Relaxed crystal structures

LuBi2O4I (P4/mmm), relaxed in PBE:
{"group": "P4/mmm", "cell": {"a": 3.916, "c": 9.743}, "sites": [["Lu", "1a", 0, 0, 0], ["Bi", "2h", 0.5, 0.5, 0.2535], ["O", "4i", 0, 0.5, 0.1385], ["I", "1b", 0, 0, 0.5]]}

Lu3O4I (P4/mmm), relaxed in PBE:
{"group": "P4/mmm", "cell": {"a": 3.894, "c": 9.241}, "sites": [["Lu", "1a", 0, 0, 0], ["Lu", "2h", 0.5, 0.5, 0.2418], ["O", "4i", 0, 0.5, 0.1469], ["I", "1b", 0, 0, 0.5]]}

Lu2BiO4I (P4/nmm), relaxed in PBE:
{"group": "P4/nmm", "origin": 2, "cell": {"a": 5.518, "c": 9.479}, "sites": [["Lu", "2a", 0.75, 0.25, 0], ["Lu", "2c", 0.25, 0.25, 0.7559], ["Bi", "2c", 0.25, 0.25, 0.2532], ["O", "8j", 0.5017, 0.5017, 0.1427], ["I", "2b", 0.75, 0.25, 0.5]]}

Lu3O4I (R-3m), relaxed in PBE:
{"group": "R-3m", "cell": {"a": 3.747, "c": 33.221}, "sites": [["Lu", "3a", 0, 0, 0], ["Lu", "6c", 0, 0, 0.2444], ["O", "6c", 0, 0, 0.0827], ["O", "6c", 0, 0, 0.307], ["I", "3b", 0, 0, 0.5]]}

Lu2BiO4I (R-3m), relaxed in PBE:
{"group": "R-3m", "cell": {"a": 3.792, "c": 34.532}, "sites": [["Bi", "3a", 0, 0, 0], ["Lu", "6c", 0, 0, 0.2413], ["O", "6c", 0, 0, 0.0875], ["O", "6c", 0, 0, 0.3027], ["I", "3b", 0, 0, 0.5]]}

LaLu2O4I (Cmcm), relaxed in PBE:
{"group": "Cmcm", "cell": {"a": 3.907, "b": 12.27, "c": 11.443}, "sites": [["La", "4c", 0, 0.4272, 0.25], ["Lu", "8f", 0, 0.135, 0.0198], ["O", "8f", 0, 0.9836, 0.1242], ["O", "8f", 0, 0.3229, 0.0531], ["I", "4c", 0, 0.6948, 0.25]]}

Lu3O4I (Cmcm), relaxed in PBE:
{"group": "Cmcm", "cell": {"a": 3.764, "b": 12.394, "c": 10.888}, "sites": [["Lu", "4c", 0, 0.4291, 0.25], ["Lu", "8f", 0, 0.1334, 0.0216], ["O", "8f", 0, 0.9812, 0.1291], ["O", "8f", 0, 0.3237, 0.0661], ["I", "4c", 0, 0.6854, 0.25]]}

Lu2BiO4I (Cmcm), relaxed in PBE:
{"group": "Cmcm", "cell": {"a": 3.857, "b": 12.338, "c": 11.423}, "sites": [["Lu", "8f", 0, 0.1358, 0.0206], ["Bi", "4c", 0, 0.4319, 0.25], ["O", "8f", 0, 0.0163, 0.6244], ["O", "8f", 0, 0.3217, 0.053], ["I", "4c", 0, 0.6906, 0.25]]}
